Relaxed surfaces of MnFe6Si (Cmmm)

Miller indices refer to the conventional cell with roughly a = 7.1 Å, b = 10.1 Å, c = 10.1 Å. A slab's termination, or an adsorbate's site, needn't be the most stable one. Unless it was free, the lattice is the bulk crystal's, which may come from another functional.

A (001) slab (48 Fe, 8 Mn and 8 Si atoms, net moment 84 μB), relaxed in r2SCAN with the first 32 atoms held:
64
Lattice="6.2315 0 0 -2.1462 5.8503 0 0 0 33.4132" pbc="T T F"
Fe 2.087 0.769 12.27
Fe 0.003 2.224 12.27
Fe 4.082 3.626 12.27
Fe 1.999 5.081 12.27
Mn 0 0 13.506
Si 2.043 2.925 13.516
Fe 4.14 1.461 13.556
Fe -0.055 4.39 13.556
Fe 2.086 0.753 14.813
Fe -0.012 2.217 14.813
Fe 4.097 3.633 14.813
Fe 2 5.098 14.813
Fe 0 0 16.075
Si 4.181 1.432 16.075
Fe 2.043 2.925 16.075
Si -0.096 4.418 16.075
Fe 2.086 0.753 17.338
Fe -0.012 2.217 17.338
Fe 4.097 3.633 17.338
Fe 2 5.098 17.338
Mn 0 0 18.645
Fe 4.14 1.461 18.594
Si 2.043 2.925 18.634
Fe -0.055 4.39 18.594
Fe 2.087 0.769 19.881
Fe 0.003 2.224 19.881
Fe 4.082 3.626 19.881
Fe 1.999 5.081 19.881
Fe 0 0 21.174
Mn 4.187 1.428 21.174
Fe 2.043 2.925 21.174
Mn -0.101 4.422 21.174
Fe 2.166 0.813 7.215
Fe 0.018 2.314 7.215
Fe 4.068 3.537 7.215
Fe 1.919 5.037 7.215
Mn 0 0 8.248
Fe 4.156 1.449 8.403
Si 2.043 2.925 8.432
Fe -0.071 4.401 8.403
Fe 2.07 0.763 9.68
Fe 0.003 2.206 9.68
Fe 4.082 3.644 9.68
Fe 2.015 5.088 9.68
Fe 0 0 10.931
Mn 4.181 1.432 10.976
Fe 2.043 2.925 10.969
Mn -0.095 4.418 10.976
Fe 2.081 0.768 22.47
Fe 0.004 2.218 22.47
Fe 4.081 3.633 22.47
Fe 2.005 5.083 22.47
Mn 0 0 23.726
Fe 4.134 1.465 23.724
Si 2.043 2.925 23.727
Fe -0.048 4.385 23.724
Fe 2.104 0.769 25.071
Fe -0.003 2.24 25.071
Fe 4.088 3.611 25.071
Fe 1.982 5.082 25.071
Fe 0 0 26.23
Si 4.189 1.426 26.181
Fe 2.043 2.925 26.247
Si -0.104 4.424 26.181

A (110) slab (48 Fe, 8 Mn and 8 Si atoms, net moment 86 μB), relaxed in r2SCAN with the first 24 atoms held:
64
Lattice="6.2315 0 0 0 10.1978 0 0 0 25.2793" pbc="T T F"
Fe 2.087 1.293 10.834
Fe 2.086 3.837 10.818
Fe 2.086 6.361 10.818
Fe 2.087 8.905 10.834
Mn 4.187 0 11.493
Fe 4.14 2.58 11.526
Si 4.181 5.099 11.497
Fe 4.14 7.618 11.526
Fe 0.003 1.293 12.289
Fe 6.22 3.837 12.282
Fe 6.22 6.361 12.282
Fe 0.003 8.905 12.289
Fe 2.043 0 12.99
Si 2.043 2.54 12.99
Fe 2.043 5.099 12.99
Si 2.043 7.658 12.99
Fe 4.082 1.293 13.691
Fe 4.097 3.837 13.698
Fe 4.097 6.361 13.698
Fe 4.082 8.905 13.691
Mn 6.13 0 14.487
Fe 6.177 2.58 14.455
Si 6.136 5.099 14.484
Fe 6.177 7.618 14.455
Si 4.241 2.587 7.14
Si 4.241 7.611 7.14
Fe 4.187 0 7.232
Fe 3.983 5.099 7.296
Fe 6.145 1.315 7.904
Fe 6.167 3.866 7.885
Fe 6.167 6.332 7.885
Fe 6.145 8.882 7.904
Fe 2.153 2.61 8.446
Fe 2.153 7.587 8.446
Mn 1.995 0 8.498
Si 1.943 5.099 8.598
Fe 4.114 1.287 9.306
Fe 4.094 3.844 9.34
Fe 4.094 6.354 9.34
Fe 4.114 8.91 9.306
Fe 0.002 0 10.087
Mn 0.02 2.54 10.05
Fe 6.21 5.099 10.087
Mn 0.02 7.658 10.05
Fe 2.002 1.281 15.227
Fe 1.996 3.842 15.172
Fe 1.996 6.356 15.172
Fe 2.002 8.917 15.227
Mn 4.117 2.539 15.901
Fe 4.083 5.099 15.897
Mn 4.117 7.658 15.901
Fe 4.058 0 15.968
Fe 6.208 1.306 16.68
Fe 6.223 3.86 16.676
Fe 6.223 6.338 16.676
Fe 6.208 8.892 16.68
Fe 1.987 2.626 17.389
Fe 1.987 7.571 17.389
Si 2.014 5.099 17.458
Mn 1.938 0 17.657
Fe 4.184 1.255 18.037
Fe 4.106 3.87 18.008
Fe 4.106 6.328 18.008
Fe 4.184 8.943 18.037

A (011) slab (72 Fe, 12 Mn and 12 Si atoms, net moment 131.8 μB), relaxed in r2SCAN with the first 32 atoms held:
96
Lattice="7.1355 0 0 0 14.4363 0 0 0 23.3694" pbc="T T F"
Fe 0 3.604 10.749
Fe 0 0.014 10.773
Fe 3.568 0.014 10.773
Fe 1.757 1.811 10.763
Fe 5.379 1.811 10.763
Fe 3.568 3.599 10.754
Fe 1.825 5.42 10.755
Fe 5.31 5.42 10.755
Fe 0 7.233 10.773
Fe 3.568 7.233 10.773
Fe 1.825 9.045 10.791
Fe 5.31 9.045 10.791
Fe 0 10.861 10.797
Fe 3.568 10.866 10.792
Fe 1.757 12.654 10.783
Fe 5.379 12.654 10.783
Mn 0 5.467 12.535
Si 3.568 12.68 12.54
Fe 1.757 0.001 12.57
Fe 5.379 0.001 12.57
Si 0 1.822 12.584
Mn 3.568 1.83 12.592
Fe 1.743 3.602 12.569
Fe 5.393 3.602 12.569
Mn 3.568 5.382 12.62
Fe 1.825 7.247 12.586
Fe 5.31 7.247 12.586
Mn 0 9.019 12.563
Si 3.568 9.027 12.571
Fe 1.811 10.848 12.585
Fe 5.324 10.848 12.585
Si 0 12.605 12.616
Fe 1.773 9.053 7.026
Fe 5.363 9.053 7.026
Fe 1.789 1.811 7.138
Fe 5.346 1.811 7.138
Fe 1.819 5.403 7.091
Fe 5.316 5.403 7.091
Fe 1.749 12.674 7.068
Fe 5.386 12.674 7.068
Fe 0 0.046 7.24
Fe 3.568 0.04 7.216
Fe 0 3.59 7.219
Fe 0 7.203 7.181
Fe 3.568 7.222 7.224
Fe 0 10.857 7.219
Fe 3.568 10.898 7.155
Fe 3.568 3.585 7.287
Mn 3.568 9.109 8.922
Si 0 12.646 8.937
Fe 1.755 0.018 8.992
Fe 5.381 0.018 8.992
Si 0 1.847 8.95
Si 3.568 1.767 8.992
Fe 1.801 3.604 8.992
Fe 5.335 3.604 8.992
Mn 0 5.44 8.973
Si 3.568 5.433 8.959
Fe 1.824 7.222 8.971
Fe 5.312 7.222 8.971
Mn 0 8.999 8.98
Fe 1.746 10.874 8.982
Fe 5.39 10.874 8.982
Mn 3.568 12.638 8.951
Fe 0 3.639 14.347
Fe 3.568 10.834 14.333
Fe 3.568 14.421 14.345
Fe 1.775 5.465 14.436
Fe 5.36 5.465 14.436
Fe 3.568 7.219 14.449
Fe 0 7.261 14.371
Fe 1.811 9.045 14.369
Fe 5.325 9.045 14.369
Fe 0 10.895 14.404
Fe 1.815 12.61 14.383
Fe 5.321 12.61 14.383
Fe 0 14.39 14.419
Fe 1.732 1.791 14.467
Fe 5.404 1.791 14.467
Fe 3.568 3.604 14.457
Fe 1.561 3.681 16.086
Fe 5.574 3.681 16.086
Fe 1.995 14.344 16.09
Fe 5.14 14.344 16.09
Si 0 5.518 16.226
Fe 1.551 7.441 16.165
Fe 5.585 7.441 16.165
Si 3.568 8.836 16.247
Si 0 9.283 16.185
Fe 2.014 10.664 16.156
Fe 5.121 10.664 16.156
Si 3.568 12.543 16.245
Mn 3.568 5.399 16.409
Mn 0 12.639 16.422
Mn 3.568 2.01 16.499
Mn 0 1.544 16.551

A (100) slab (72 Fe, 12 Mn and 12 Si atoms, net moment 132 μB), relaxed in r2SCAN with the first 32 atoms held:
96
Lattice="10.2182 0 0 0 10.1978 0 0 0 23.2407" pbc="T T F"
Fe 1.271 1.293 10.708
Fe 8.948 1.293 10.708
Fe 1.279 3.837 10.722
Fe 8.939 3.837 10.722
Fe 1.279 6.361 10.722
Fe 8.939 6.361 10.722
Fe 1.271 8.905 10.708
Fe 8.948 8.905 10.708
Fe 3.838 1.293 10.79
Fe 6.38 1.293 10.79
Fe 3.83 3.837 10.776
Fe 6.388 3.837 10.776
Fe 3.83 6.361 10.776
Fe 6.388 6.361 10.776
Fe 3.838 8.905 10.79
Fe 6.38 8.905 10.79
Fe 0 0 12.533
Mn 2.494 0 12.533
Fe 5.109 0 12.533
Mn 7.724 0 12.533
Mn 0 2.529 12.533
Si 5.109 2.54 12.533
Fe 2.551 2.58 12.533
Fe 7.667 2.58 12.533
Fe 0 5.099 12.533
Si 2.501 5.099 12.533
Fe 5.109 5.099 12.533
Si 7.717 5.099 12.533
Fe 2.551 7.618 12.533
Fe 7.667 7.618 12.533
Mn 0 7.668 12.533
Si 5.109 7.658 12.533
Fe 3.854 1.26 7.07
Fe 6.364 1.26 7.07
Fe 3.848 3.84 7.121
Fe 6.371 3.84 7.121
Fe 3.848 6.358 7.121
Fe 6.371 6.358 7.121
Fe 3.854 8.938 7.07
Fe 6.364 8.938 7.07
Fe 1.281 1.282 7.187
Fe 8.937 1.282 7.187
Fe 1.281 8.916 7.187
Fe 8.937 8.916 7.187
Fe 1.308 3.814 7.268
Fe 8.91 3.814 7.268
Fe 1.308 6.384 7.268
Fe 8.91 6.384 7.268
Mn 5.109 2.517 8.929
Si 2.629 5.099 8.946
Si 7.589 5.099 8.946
Mn 5.109 7.681 8.929
Fe 0 0 8.961
Mn 2.62 0 8.96
Fe 5.109 0 9.019
Mn 7.598 0 8.96
Si 0 2.517 8.959
Fe 2.559 2.574 8.983
Fe 7.659 2.574 8.983
Fe 0 5.099 8.98
Fe 5.109 5.099 8.984
Fe 2.559 7.624 8.983
Fe 7.659 7.624 8.983
Si 0 7.681 8.959
Fe 3.816 1.317 14.302
Fe 6.402 1.317 14.302
Fe 3.827 3.821 14.33
Fe 6.391 3.821 14.33
Fe 1.264 3.861 14.308
Fe 8.954 3.861 14.308
Fe 1.264 6.337 14.308
Fe 8.954 6.337 14.308
Fe 3.827 6.377 14.33
Fe 6.391 6.377 14.33
Fe 3.816 8.88 14.302
Fe 6.402 8.88 14.302
Fe 1.292 1.292 14.387
Fe 8.927 1.292 14.387
Fe 1.292 8.906 14.387
Fe 8.927 8.906 14.387
Fe 5.109 0 15.845
Fe 0 0 16.015
Fe 5.109 5.099 16.021
Si 0 2.54 16.099
Fe 2.389 2.728 16.064
Fe 7.83 2.728 16.064
Fe 0 5.099 16.113
Si 2.607 5.099 16.14
Si 7.611 5.099 16.14
Fe 2.389 7.469 16.064
Fe 7.83 7.469 16.064
Si 0 7.657 16.099
Mn 2.69 0 16.342
Mn 7.528 0 16.342
Mn 5.109 2.435 16.37
Mn 5.109 7.763 16.37

A (010) slab (72 Fe, 12 Mn and 12 Si atoms, net moment 126.4 μB), relaxed in r2SCAN with the first 32 atoms held:
96
Lattice="7.1355 0 0 0 10.1978 0 0 0 28.3367" pbc="T T F"
Fe 1.825 1.293 12.249
Fe 5.31 1.293 12.249
Fe 1.825 8.905 12.249
Fe 5.31 8.905 12.249
Fe 1.811 3.837 12.257
Fe 5.324 3.837 12.257
Fe 1.811 6.361 12.257
Fe 5.324 6.361 12.257
Mn 0 0 13.473
Fe 0 2.58 13.53
Fe 3.568 2.58 13.537
Si 0 5.099 13.479
Fe 0 7.618 13.53
Fe 3.568 7.618 13.537
Mn 3.568 0 13.593
Si 3.568 5.099 13.587
Fe 1.743 1.293 14.817
Fe 5.393 1.293 14.817
Fe 1.757 3.837 14.809
Fe 5.379 3.837 14.809
Fe 1.757 6.361 14.809
Fe 5.379 6.361 14.809
Fe 1.743 8.905 14.817
Fe 5.393 8.905 14.817
Fe 0 0 16.088
Fe 3.568 0 16.088
Si 0 2.54 16.088
Mn 3.568 2.529 16.088
Fe 0 5.099 16.088
Fe 3.568 5.099 16.088
Si 0 7.658 16.088
Mn 3.568 7.668 16.088
Fe 1.715 1.344 7.149
Fe 5.421 1.344 7.149
Fe 1.715 8.853 7.149
Fe 5.421 8.853 7.149
Fe 1.745 3.822 7.29
Fe 5.391 3.822 7.29
Fe 1.745 6.375 7.29
Fe 5.391 6.375 7.29
Mn 3.568 0 8.18
Si 3.568 5.099 8.245
Mn 0 0 8.38
Fe 0 2.571 8.441
Fe 3.568 2.576 8.393
Si 0 5.099 8.431
Fe 0 7.627 8.441
Fe 3.568 7.622 8.393
Fe 1.834 1.291 9.69
Fe 5.301 1.291 9.69
Fe 1.819 3.855 9.722
Fe 5.317 3.855 9.722
Fe 1.819 6.343 9.722
Fe 5.317 6.343 9.722
Fe 1.834 8.907 9.69
Fe 5.301 8.907 9.69
Fe 0 0 10.929
Fe 3.568 0 10.941
Mn 0 2.528 10.975
Si 3.568 2.542 10.958
Fe 0 5.099 10.978
Fe 3.568 5.099 10.992
Mn 0 7.67 10.975
Si 3.568 7.656 10.958
Fe 1.735 1.292 17.366
Fe 5.4 1.292 17.366
Fe 1.751 3.831 17.362
Fe 5.385 3.831 17.362
Fe 1.751 6.367 17.362
Fe 5.385 6.367 17.362
Fe 1.735 8.905 17.366
Fe 5.4 8.905 17.366
Mn 3.568 0 18.602
Fe 3.568 2.573 18.597
Si 0 5.099 18.631
Si 3.568 5.099 18.577
Fe 3.568 7.625 18.597
Mn 0 0 18.705
Fe 0 2.569 18.706
Fe 0 7.629 18.706
Fe 1.8 3.834 19.935
Fe 5.335 3.834 19.935
Fe 1.8 6.364 19.935
Fe 5.335 6.364 19.935
Fe 1.798 1.299 19.997
Fe 5.337 1.299 19.997
Fe 1.798 8.899 19.997
Fe 5.337 8.899 19.997
Fe 0 5.099 21.007
Fe 3.568 0 21.149
Si 3.568 2.561 21.057
Fe 3.568 5.099 21.07
Si 3.568 7.637 21.057
Fe 0 0 21.164
Mn 0 2.57 21.366
Mn 0 7.627 21.366

A (111) slab (72 Fe, 12 Mn and 12 Si atoms, net moment 127.1 μB), relaxed in r2SCAN with the first 32 atoms held:
96
Lattice="6.2315 0 0 2.1462 11.7567 0 0 0 28.3121" pbc="T T F"
Fe 4.189 1.456 12.25
Fe 2.146 7.334 12.25
Fe 6.292 8.803 12.225
Fe 4.238 10.246 12.236
Fe 2.143 11.742 12.215
Fe 2.149 2.926 12.285
Fe 6.286 4.422 12.263
Fe 4.232 5.864 12.274
Mn 2.045 0.711 13.548
Fe 6.228 2.228 13.502
Si 4.189 3.659 13.514
Fe 2.135 5.136 13.545
Si 6.327 6.621 13.492
Fe 4.232 8.054 13.531
Mn 2.146 9.563 13.528
Fe 6.291 11.018 13.477
Fe 0 0 14.787
Fe 4.145 1.504 14.764
Fe 2.092 2.965 14.804
Fe 6.243 4.431 14.773
Fe 4.189 5.878 14.787
Fe 2.135 7.326 14.801
Fe 6.286 8.792 14.77
Fe 4.233 10.252 14.811
Mn 6.232 2.194 16.046
Fe 4.146 3.702 16.043
Fe 6.243 6.621 16.029
Mn 6.333 11.046 16.026
Fe 2.087 0.739 16.098
Si 2.05 5.135 16.082
Si 4.189 8.098 16.06
Fe 2.149 9.528 16.073
Fe 4.302 1.416 7.199
Fe 2.079 2.946 7.158
Fe 4.267 5.925 7.25
Fe 4.275 10.173 7.246
Fe 6.367 4.416 7.267
Fe 2.186 7.314 7.251
Fe 6.35 8.76 7.32
Fe 2.144 11.673 7.282
Mn 2.157 0.723 8.29
Mn 4.21 3.628 8.323
Fe 6.311 2.174 8.403
Fe 2.173 5.161 8.406
Si 6.327 6.576 8.381
Si 2.193 9.516 8.352
Fe 4.249 8.047 8.468
Fe 6.341 10.941 8.466
Fe 4.236 1.419 9.717
Fe 2.167 2.915 9.699
Fe 6.299 4.421 9.686
Fe 4.242 5.872 9.727
Fe 2.126 7.352 9.706
Fe 6.301 8.781 9.747
Fe 4.245 10.241 9.734
Fe 2.206 11.707 9.699
Mn 6.338 2.204 10.947
Fe 2.145 9.537 10.941
Fe 2.159 0.698 10.954
Fe 4.236 3.649 10.983
Mn 2.147 5.109 10.965
Fe 6.281 6.603 10.967
Si 4.177 8.043 11
Si 6.329 11.015 10.969
Fe 6.248 4.421 17.332
Fe 4.174 5.902 17.306
Fe 2.117 7.341 17.3
Fe 6.225 8.82 17.282
Fe 4.182 10.296 17.323
Fe 6.214 0.004 17.357
Fe 4.136 1.494 17.356
Fe 2.093 2.956 17.354
Si 2.02 0.731 18.566
Fe 6.222 2.205 18.596
Si 4.201 3.705 18.567
Fe 2.133 5.159 18.575
Mn 6.272 6.661 18.6
Fe 4.172 8.116 18.605
Mn 2.036 9.542 18.587
Fe 6.207 11.032 18.619
Fe 6.085 0.026 19.887
Fe 4.033 1.485 19.893
Fe 2.029 2.973 19.888
Fe 6.244 4.413 19.903
Fe 4.204 5.895 19.909
Fe 2.161 7.351 19.902
Fe 6.224 8.848 19.931
Fe 4.132 10.35 19.893
Fe 1.838 0.841 20.987
Si 6.091 2.226 21.04
Fe 4.112 3.687 21.015
Si 2.135 5.155 21.031
Fe 6.413 6.556 21.072
Fe 2.083 9.565 21.054
Mn 4.245 8.108 21.262
Mn 6.14 11.046 21.299

A (112) slab (72 Fe, 12 Mn and 12 Si atoms, net moment 129.7 μB), relaxed in r2SCAN with the first 36 atoms held:
96
Lattice="6.2315 0 0 -1.9392 15.5209 0 0 0 26.8014" pbc="T T F"
Fe 4.189 2.205 11.498
Mn 2.146 6.072 11.483
Fe 0.103 9.966 11.498
Mn 4.292 13.859 11.513
Fe 2.206 15.251 11.94
Fe 2.149 3.583 12.012
Fe 0.061 7.498 11.974
Fe 4.281 11.329 11.984
Fe 2.201 12.725 12.435
Mn 2.045 1.076 12.482
Fe 0.055 5.004 12.481
Si 4.197 8.84 12.479
Fe -0.003 2.526 12.934
Fe 2.158 10.261 12.915
Fe 4.232 6.364 12.963
Fe 0.148 14.092 12.95
Fe 0 0 13.42
Si 4.189 3.874 13.413
Fe 2.146 7.76 13.42
Si 0.103 11.647 13.427
Fe 4.145 1.429 13.89
Fe 2.135 5.26 13.925
Fe 0.061 9.157 13.877
Fe 4.296 12.995 13.906
Fe 2.092 2.796 14.405
Si 0.096 6.681 14.361
Fe 4.238 10.517 14.359
Mn 2.247 14.444 14.358
Fe 2.143 11.937 14.828
Fe 2.087 0.27 14.9
Fe 0.012 4.192 14.855
Fe 4.232 8.022 14.866
Mn 0 1.662 15.327
Fe 4.189 5.555 15.342
Fe 0.103 13.316 15.342
Mn 2.146 9.449 15.357
Fe 1.965 5.326 7.379
Mn 2.252 2.683 7.491
Fe 0.098 6.753 7.723
Fe 0.087 4.068 8.181
Fe 2.189 0.09 8.335
Fe 4.225 8.031 8.255
Mn 4.224 5.421 8.378
Fe 0.087 1.564 8.567
Si -0.119 13.248 8.605
Fe 2.177 9.456 8.724
Fe 4.255 2.925 9.138
Fe 2.161 6.999 9.082
Fe 4.257 14.669 9.147
Fe 0.115 10.897 9.194
Si 4.233 0.512 9.532
Si 0.09 8.398 9.515
Fe 2.21 4.383 9.575
Fe 4.213 12.127 9.581
Fe 2.044 13.548 9.884
Fe 2.191 1.875 10.016
Fe 0.091 5.867 9.984
Fe 4.261 9.698 10.078
Mn 0.135 3.326 10.522
Fe 4.256 7.194 10.535
Si 2.211 11.124 10.504
Fe 0.161 14.935 10.569
Fe 0.004 0.841 10.982
Fe 4.256 4.696 11.001
Fe 2.158 8.605 11.023
Fe 0.129 12.442 11.042
Fe 2.147 6.922 15.818
Fe 0.067 10.821 15.831
Fe 4.268 14.689 15.814
Fe 4.155 3.095 15.874
Si 2.047 4.435 16.269
Mn 4.178 12.177 16.285
Fe 4.143 0.575 16.362
Fe 0.079 8.282 16.361
Fe 2.097 1.946 16.781
Fe 0.017 5.847 16.78
Fe 4.297 9.664 16.828
Fe 2.101 13.59 16.807
Si 0.045 14.986 17.203
Fe 0.03 3.344 17.32
Si 4.267 7.216 17.325
Fe 2.122 11.12 17.325
Fe 4.248 4.751 17.724
Fe 2.289 8.59 17.662
Fe -0.025 0.849 17.834
Fe 0.036 12.514 17.769
Fe 2.14 6.116 18.083
Fe 4.136 13.899 18.173
Si 4.255 2.274 18.33
Mn 0.149 9.967 18.359
Fe 2.219 3.653 18.496
Fe 4.203 11.419 18.63
Fe 2.138 15.291 18.68
Fe 2.084 1.189 19.056
Mn 2.072 12.768 19.343
Fe -0.127 14.303 19.481

A (021) slab (72 Fe, 12 Mn and 12 Si atoms, net moment 127.9 μB), relaxed in r2SCAN with the first 36 atoms held:
96
Lattice="7.1355 0 0 -3.5678 11.406 0 0 0 27.9357" pbc="T T F"
Si 3.568 5.727 11.612
Fe 0 0 11.66
Fe 3.568 0 11.66
Si 0 5.679 11.708
Fe 1.811 4.003 12.235
Fe 5.324 4.003 12.235
Fe -1.743 9.681 12.217
Fe 1.743 9.681 12.217
Mn 0 2.261 12.793
Si 3.568 2.271 12.798
Fe 0 7.954 12.791
Fe 3.568 7.957 12.785
Fe 1.825 0.587 13.375
Fe 5.31 0.587 13.375
Fe -1.811 6.26 13.366
Fe 1.811 6.26 13.366
Fe 0 4.559 13.944
Fe 3.568 4.559 13.944
Mn 3.568 10.289 13.89
Mn 0 10.235 13.998
Fe 1.811 2.857 14.522
Fe 5.324 2.857 14.522
Fe -1.825 8.53 14.513
Fe 1.825 8.53 14.513
Fe 0 1.164 15.096
Fe 3.568 1.161 15.103
Si 3.568 6.847 15.09
Mn 0 6.856 15.095
Fe 1.811 5.115 15.653
Fe 5.324 5.115 15.653
Fe -1.825 10.843 15.671
Fe 1.825 10.843 15.671
Si 0 3.439 16.18
Fe 0 9.118 16.228
Fe 3.568 9.118 16.228
Si 3.568 3.39 16.276
Si 3.568 7.904 7.291
Fe 1.717 0.39 7.688
Fe 5.418 0.39 7.688
Fe -1.87 6.239 7.834
Fe 1.87 6.239 7.834
Mn 3.568 4.235 8.005
Si 0 4.695 8.231
Fe 3.568 10.123 8.223
Fe 0 10.186 8.207
Fe 1.555 2.994 8.84
Fe 5.58 2.994 8.84
Fe -1.732 8.541 8.773
Fe 1.732 8.541 8.773
Mn 3.568 1.348 9.082
Mn 0 1.093 9.354
Fe 3.568 6.781 9.434
Fe 0 6.861 9.397
Fe -1.703 10.831 9.918
Fe 1.703 10.831 9.918
Fe 1.772 5.123 9.98
Fe 5.363 5.123 9.98
Fe 3.568 3.471 10.512
Si 0 9.123 10.51
Mn 3.568 9.144 10.521
Fe 0 3.455 10.578
Fe 1.844 1.735 11.067
Fe 5.291 1.735 11.067
Fe -1.756 7.396 11.103
Fe 1.756 7.396 11.103
Fe 1.761 1.714 16.791
Fe 5.375 1.714 16.791
Fe -1.82 7.375 16.798
Fe 1.82 7.375 16.798
Fe 3.568 5.647 17.4
Fe 0 5.666 17.362
Mn 0 11.375 17.372
Si 3.568 11.377 17.387
Fe 1.772 3.986 17.918
Fe 5.363 3.986 17.918
Fe -1.82 9.683 17.918
Fe 1.82 9.683 17.918
Fe 0 2.241 18.47
Fe 3.568 2.302 18.451
Mn 0 8.008 18.495
Mn 3.568 7.93 18.553
Fe 1.727 0.5 19.104
Fe 5.409 0.5 19.104
Fe -1.737 6.202 19.143
Fe 1.737 6.202 19.143
Si 0 4.5 19.639
Fe 3.568 10.211 19.668
Fe 0 10.31 19.691
Mn 3.568 4.577 19.85
Fe 1.774 2.772 20.049
Fe 5.361 2.772 20.049
Fe -1.726 8.608 20.327
Fe 1.726 8.608 20.327
Si 3.568 1.158 20.565
Fe 0 6.813 20.725
Fe 3.568 6.991 20.762
